Relaxed surfaces of PtCoSi (Pnma)

Miller indices refer to the conventional cell with roughly a = 5.7 Å, b = 3.7 Å, c = 7.0 Å. A slab's termination, or an adsorbate's site, needn't be the most stable one. Unless it was free, the lattice is the bulk crystal's, which may come from another functional.

A (210) slab (20 Co, 20 Pt and 20 Si atoms, net moment 22.3 μB), relaxed in r2SCAN:
60
Lattice="6.887 0 0 0 9.4497 0 0 0 24.7195" pbc="T T F"
Si 4.362 0.317 7.194
Si 5.968 5.042 7.194
Pt 5.677 2.553 7.408
Pt 4.654 7.278 7.408
Co 3.816 4.54 7.678
Co 6.515 9.265 7.678
Co 3.05 2.129 7.775
Co 0.393 6.854 7.775
Si 0.871 1.642 8.244
Pt 1.168 4.19 8.188
Si 2.573 6.367 8.244
Pt 2.276 8.915 8.188
Si 4.337 3.181 9.392
Si 5.994 7.906 9.392
Pt 4.635 0.618 9.736
Pt 5.696 5.343 9.736
Co 6.485 2.706 9.972
Co 3.845 7.431 9.972
Co 0.416 0.263 10.114
Co 3.027 4.988 10.114
Pt 2.273 2.334 10.423
Pt 1.17 7.059 10.423
Si 0.886 4.504 10.707
Si 2.557 9.229 10.707
Si 6.007 1.356 11.734
Si 4.324 6.081 11.734
Pt 4.607 3.508 11.956
Pt 5.723 8.233 11.956
Co 3.854 0.901 12.305
Co 6.476 5.626 12.305
Co 0.411 3.119 12.414
Co 3.033 7.844 12.414
Pt 1.164 0.511 12.763
Pt 2.28 5.236 12.763
Si 2.563 2.664 12.986
Si 0.88 7.389 12.986
Si 6.001 4.241 14.013
Si 4.33 8.966 14.013
Pt 5.717 1.686 14.297
Pt 4.614 6.41 14.297
Co 3.86 3.756 14.606
Co 6.471 8.481 14.606
Co 3.042 1.314 14.747
Co 0.402 6.039 14.747
Pt 1.191 3.402 14.984
Pt 2.252 8.127 14.984
Si 0.893 0.838 15.328
Si 2.55 5.563 15.328
Si 4.314 2.377 16.476
Pt 5.719 4.555 16.532
Si 6.016 7.102 16.476
Pt 4.612 9.28 16.532
Co 6.494 1.89 16.944
Co 3.837 6.615 16.944
Co 3.071 4.205 17.041
Co 0.372 8.929 17.041
Pt 2.233 1.466 17.311
Pt 1.21 6.191 17.311
Si 0.919 3.703 17.525
Si 2.525 8.428 17.525

A (112) slab (20 Co, 20 Pt and 20 Si atoms, net moment 20.2 μB), relaxed in r2SCAN:
60
Lattice="6.9268 0 0 -2.9503 9.3117 0 0 0 24.7614" pbc="T T F"
Co 1.201 8.83 7.137
Si -0.247 7.045 7.234
Si 2.327 4.792 7.315
Pt 4.334 6.366 7.551
Pt 6.059 1.616 7.661
Co 1.68 2.625 7.662
Co 4.312 3.648 7.675
Pt -0.169 4.649 7.815
Si 3.592 1.482 8.115
Si 3.215 8.487 8.109
Pt -1.341 9.075 8.095
Co 1.742 6.691 8.358
Si 0.268 2.755 9.464
Si 4.822 5.006 9.518
Co -0.677 6.826 9.483
Pt 2.331 4.385 9.819
Pt 1.156 8.891 9.923
Co 6.682 0.51 9.998
Co 2.163 1.602 10.044
Pt 4.688 2.53 10.177
Pt 3.647 7.032 10.399
Si 1.194 6.396 10.618
Si -1.313 8.704 10.577
Co -0.252 4.568 10.719
Si 5.265 0.603 11.835
Si 2.794 2.913 11.841
Co 4.245 4.745 11.759
Pt 0.305 2.269 12.021
Pt -0.779 6.774 12.285
Co 1.772 7.731 12.364
Co -2.734 8.783 12.398
Pt 2.768 0.428 12.476
Pt 1.683 4.934 12.74
Si -0.806 4.29 12.92
Si 3.65 6.6 12.926
Co 4.67 2.457 13.002
Co 2.24 2.635 14.043
Si 0.794 0.807 14.143
Si 0.351 7.81 14.184
Pt 5.268 0.171 14.363
Pt 4.227 4.673 14.584
Co -0.175 5.601 14.718
Co 2.233 6.692 14.764
Pt -2.118 7.623 14.838
Pt -0.343 2.818 14.943
Si 4.093 2.196 15.244
Co 2.666 0.377 15.278
Si 1.72 4.448 15.297
Co 0.247 0.512 16.403
Si -1.604 5.72 16.646
Pt 0.379 7.439 16.667
Si 2.749 8.028 16.652
Pt 2.157 2.553 16.947
Co 4.603 3.555 17.086
Co 0.309 4.578 17.1
Pt 2.856 5.587 17.1
Pt 4.581 0.837 17.21
Si -0.338 2.41 17.446
Si 2.236 0.158 17.528
Co -2.163 7.685 17.625

A (101) slab (12 Co, 12 Pt and 12 Si atoms, net moment 12.4 μB), relaxed in r2SCAN:
36
Lattice="3.7111 0 0 0 9.0354 0 0 0 26.3971" pbc="T T F"
Si 0.928 0.384 7.218
Pt 2.783 2.21 7.261
Si 0.928 3.686 7.539
Co 2.783 4.935 7.646
Pt 0.928 7.043 7.613
Co 2.783 8.881 8.373
Co 0.928 1.651 9.137
Si 2.783 6.716 9.073
Co 0.928 5.113 9.432
Pt 2.783 3.384 10.168
Si 2.783 0.917 10.347
Pt 0.928 8.184 10.391
Pt 2.783 6.067 11.378
Si 0.928 4.295 11.602
Pt 0.928 1.851 11.91
Co 2.783 8.803 12.303
Si 0.928 7.472 12.696
Co 2.783 3.64 12.862
Co 0.928 5.395 13.535
Si 2.783 1.564 13.701
Co 0.928 0.232 14.094
Pt 2.783 7.185 14.487
Si 2.783 4.741 14.795
Pt 0.928 2.968 15.019
Pt 2.783 0.852 16.007
Si 0.928 8.119 16.05
Pt 0.928 5.651 16.23
Co 2.783 3.922 16.966
Si 0.928 2.32 17.324
Co 2.783 7.384 17.261
Co 0.928 0.155 18.024
Pt 2.783 1.992 18.784
Co 0.928 4.101 18.751
Si 2.783 5.35 18.859
Pt 0.928 6.825 19.136
Si 2.783 8.651 19.179

A (001) slab (8 Co, 8 Pt and 8 Si atoms, net moment 5.9 μB), relaxed in r2SCAN:
24
Lattice="3.7111 0 0 0 5.8487 0 0 0 26.9114" pbc="T T F"
Pt 2.783 5.724 7.314
Si 0.928 1.448 7.435
Co 0.928 3.736 7.787
Co 2.783 2.078 8.676
Si 2.783 4.25 9.15
Pt 0.928 0.201 9.558
Pt 0.928 3.167 10.536
Si 2.783 1.381 10.851
Co 2.783 5.01 11.32
Co 0.928 0.871 12.157
Si 0.928 4.508 12.606
Pt 2.783 2.719 12.911
Pt 2.783 5.644 14.001
Si 0.928 1.583 14.305
Co 0.928 3.795 14.754
Co 2.783 2.086 15.591
Si 2.783 4.305 16.06
Pt 0.928 0.243 16.376
Pt 0.928 3.126 17.353
Si 2.783 1.325 17.762
Co 2.783 5.002 18.236
Co 0.928 0.811 19.125
Si 0.928 4.373 19.476
Pt 2.783 2.799 19.597
